Relaxed structures: AgNbO3/BiAl0.25Sc0.75O3 on LaAl0.75Sc0.25O3(001)

Each layer is strained to the substrate's lattice, and an alloy is one ordered cell. In a superlattice, the layers' middles were held while the interfaces relaxed.

Bulk AgNbO3, strained in its (001) plane, started from a⁻a⁻c⁺ tilts (AgNbO3), relaxed in r2SCAN:
{"group": "Pnma", "cell": {"a": 5.455, "b": 7.961, "c": 5.455}, "sites": [["Ag", "4c", 0.0096, 0.75, 0.5006], ["Nb", "4a", 0, 0, 0], ["O", "4c", 0.0105, 0.25, 0.0418], ["O", "8d", 0.1995, 0.0213, 0.6992]]}

Bulk AgNbO3, strained in its (001) plane, started from a⁻a⁻c⁻ tilts (AgNbO3), relaxed in r2SCAN:
{"group": "C2/c", "cell": {"a": 9.566, "b": 5.455, "c": 5.455, "beta": 123.64}, "sites": [["Ag", "4e", 0, 0.2456, 0.75], ["Nb", "4d", 0.25, 0.25, 0.5], ["O", "4e", 0, 0.2062, 0.25], ["O", "8f", 0.2281, 0.4509, 0.7776]]}

Bulk BiAl0.25Sc0.75O3, strained in its (001) plane, started from a⁻a⁻c⁺ tilts (BiAl0.25Sc0.75O3), relaxed in r2SCAN:
{"group": "P-1", "cell": {"a": 5.455, "b": 5.455, "c": 8.164, "alpha": 90.01, "beta": 90.12, "gamma": 90.0}, "sites": [["Al", "1a", 0, 0, 0], ["Bi", "2i", 0.0079, 0.5382, 0.2408], ["Bi", "2i", 0.4883, 0.0335, 0.2449], ["O", "2i", 0.0973, 0.0226, 0.7625], ["O", "2i", 0.1855, 0.2862, 0.0437], ["O", "2i", 0.1857, 0.3112, 0.4451], ["O", "2i", 0.284, 0.8065, 0.0483], ["O", "2i", 0.3153, 0.8139, 0.4464], ["O", "2i", 0.4019, 0.5195, 0.7522], ["Sc", "1b", 0, 0, 0.5], ["Sc", "1e", 0.5, 0.5, 0], ["Sc", "1h", 0.5, 0.5, 0.5]]}

Bulk BiAl0.25Sc0.75O3, strained in its (001) plane, started from a⁻a⁻c⁻ tilts (BiAl0.25Sc0.75O3), relaxed in r2SCAN:
{"group": "P-1", "cell": {"a": 5.455, "b": 5.455, "c": 8.165, "alpha": 90.01, "beta": 90.12, "gamma": 90.0}, "sites": [["Al", "1a", 0, 0, 0], ["Bi", "2i", 0.0079, 0.5382, 0.2408], ["Bi", "2i", 0.4883, 0.0335, 0.2449], ["O", "2i", 0.0973, 0.0226, 0.7625], ["O", "2i", 0.1855, 0.2862, 0.0437], ["O", "2i", 0.1857, 0.3112, 0.4451], ["O", "2i", 0.2839, 0.8065, 0.0483], ["O", "2i", 0.3153, 0.8139, 0.4464], ["O", "2i", 0.4019, 0.5195, 0.7522], ["Sc", "1b", 0, 0, 0.5], ["Sc", "1e", 0.5, 0.5, 0], ["Sc", "1h", 0.5, 0.5, 0.5]]}

A superlattice of the two layers (11 Ag, 3 Al, 13 Bi, 11 Nb, 72 O and 10 Sc atoms), relaxed in r2SCAN:
120
Lattice="5.455 0 0 0 5.455 0 0.0561 0.0053 48.4266" pbc="T T T"
Sc 2.713 2.738 0.055
O 4.506 3.727 0.137
Nb 5.427 5.453 0.139
O 3.766 0.934 0.156
O 0.363 0.105 1.997
Ag 5.423 2.617 1.957
Ag 2.776 5.318 1.966
O 2.382 2.863 2.076
O 3.866 1.127 3.748
O 4.377 3.857 3.774
Nb 2.709 2.624 3.953
Nb 0.044 5.356 4.065
O 1.088 1.64 4.222
O 1.664 4.397 4.222
Ag 2.742 0.058 5.993
O 2.979 2.678 5.987
Ag 5.413 2.751 5.986
O 5.181 5.398 5.979
O 1.086 1.639 7.792
O 1.641 4.367 7.792
Nb 2.728 2.727 7.961
Nb 5.455 5.455 7.961
O 3.814 1.088 8.131
O 4.369 3.816 8.131
O 0.228 0.057 9.952
Ag 5.458 2.675 9.952
O 2.499 2.785 9.952
Ag 2.724 5.402 9.952
O 3.814 1.088 11.772
O 4.369 3.816 11.772
Nb 2.728 2.728 11.942
Nb 5.455 5.455 11.942
O 1.086 1.639 12.111
O 1.641 4.367 12.111
Ag 2.731 0.053 13.932
O 2.956 2.67 13.932
Ag 5.452 2.78 13.932
O 5.227 5.398 13.932
O 1.092 1.616 15.721
O 1.648 4.372 15.772
Nb 2.615 2.741 15.868
Nb 5.341 5.425 15.992
O 3.812 1.092 16.094
O 4.363 3.787 16.122
O 0.23 0.088 17.923
Ag 5.455 2.62 17.926
O 2.44 2.71 17.914
Ag 2.646 5.444 17.912
O 4.37 3.777 19.647
O 3.777 1.015 19.761
Nb 2.742 2.818 19.84
Nb 5.392 0.054 20.008
O 1.605 4.296 20.117
O 1.142 1.519 20.233
O 3.074 2.63 21.828
O 5.128 5.282 21.927
Ag 5.458 2.841 22.077
Bi 2.644 0.313 22.2
O 1.16 1.468 23.547
O 1.613 4.448 23.73
Sc 2.743 2.791 23.875
Al 0.039 5.437 23.949
O 3.897 1.018 24.089
O 4.416 3.948 24.371
O 0.494 0.144 25.891
Bi 5.433 2.587 25.926
Bi 2.748 5.258 25.891
O 2.207 2.9 25.958
O 3.739 1.025 27.607
O 4.482 3.753 27.56
Sc 5.457 0.031 28.014
Sc 2.751 2.734 28.026
O 1.025 1.725 28.448
O 1.744 4.463 28.43
Bi 2.684 0.188 30.086
O 3.279 2.646 30.076
Bi 0.065 2.948 30.142
O 4.944 5.336 30.157
O 1.032 1.563 31.742
O 1.57 4.401 31.704
Sc 2.749 2.73 32.099
Al 5.477 5.457 32.099
O 3.928 1.058 32.493
O 4.466 3.896 32.456
O 0.556 0.126 34.038
Bi 5.437 2.522 34.065
O 2.218 2.836 34.122
Bi 2.817 5.275 34.098
O 3.764 1.018 35.743
O 4.471 3.76 35.733
Sc 2.758 2.73 36.181
Sc 5.485 5.458 36.181
O 1.044 1.701 36.629
O 1.751 4.443 36.618
O 3.297 2.625 38.239
Bi 2.698 0.186 38.263
Bi 0.078 2.939 38.296
O 4.959 5.335 38.324
O 1.582 4.397 39.848
O 1.048 1.559 39.886
Sc 2.766 2.726 40.242
Al 5.484 5.455 40.235
O 3.937 1.053 40.628
O 4.479 3.89 40.595
O 0.556 0.112 42.146
Bi 5.453 2.516 42.196
O 2.235 2.825 42.247
Bi 2.81 5.269 42.228
O 3.773 1.007 43.859
O 4.515 3.721 43.897
Sc 2.762 2.729 44.295
Sc 0.055 5.456 44.253
O 1.065 1.686 44.704
O 1.779 4.451 44.659
Bi 2.725 0.234 46.329
O 3.291 2.582 46.35
Bi 5.49 2.978 46.34
O 4.97 5.297 46.349
O 1.116 1.514 47.932
O 1.608 4.337 47.908
